Relaxed point defects in Sc4NiSi8 (Pmm2)

Each is one defect in a periodic cell, named by the atoms that it adds and removes. Nearby atoms may have rearranged, and its site needn't be the most stable one. Unless it was free, the lattice is the bulk crystal's, which may come from another functional.

One interstitial H atom (HNi4Sc16Si32), relaxed in r2SCAN with the lattice free:
53
Lattice="0 7.5429 0 7.4421 -18.8573 0.0001 0 18.8574 -15.1211" pbc="T T T"
Si 5.572 5.652 -14.368
Si 5.572 9.418 -14.368
Si 1.875 13.189 -14.368
Si 1.875 16.966 -14.368
Si 3.723 9.421 -12.879
Si 3.724 13.193 -12.879
Si 0.002 16.997 -12.941
Si 0.002 20.698 -12.943
Sc 5.585 3.762 -12.095
Sc 5.588 7.535 -12.089
Sc 1.859 11.306 -12.089
Sc 1.862 15.077 -12.095
H 0.002 15.008 -11.359
Si 5.569 1.858 -9.92
Si 3.73 3.765 -9.909
Si 5.574 5.659 -9.923
Si 3.717 7.537 -9.909
Si 1.873 9.43 -9.923
Si 1.878 13.172 -9.92
Si 0.002 18.853 -9.914
Si 0.002 15.081 -9.767
Sc 3.722 1.876 -7.753
Sc 3.725 5.648 -7.753
Sc 0.002 13.178 -7.744
Sc 0.002 16.977 -7.742
Si 5.587 -3.781 -6.96
Si 5.582 -0.009 -6.961
Si 1.86 7.533 -6.96
Si 1.865 11.306 -6.961
Si 3.722 -0.009 -5.539
Si 3.725 3.762 -5.539
Si 0.002 7.534 -5.533
Si 0.002 11.306 -5.535
Sc 5.585 -5.667 -4.559
Sc 5.586 -1.894 -4.559
Sc 1.861 1.878 -4.559
Sc 1.862 5.647 -4.559
Ni 3.724 -3.78 -3.338
Ni 3.723 -0.009 -3.338
Ni 0.002 7.534 -3.333
Ni 0.002 11.305 -3.336
Si 5.583 -11.323 -2.127
Si 5.583 -7.551 -2.127
Si 3.723 -5.666 -2.141
Si 3.724 -1.895 -2.141
Si 1.864 -0.009 -2.127
Si 1.864 3.763 -2.127
Si 0.002 5.647 -2.141
Si 0.002 9.421 -2.141
Sc 3.729 -7.551 -0.072
Sc 3.718 -3.78 -0.072
Sc 0.002 3.763 -0.076
Sc 0.002 7.533 -0.074
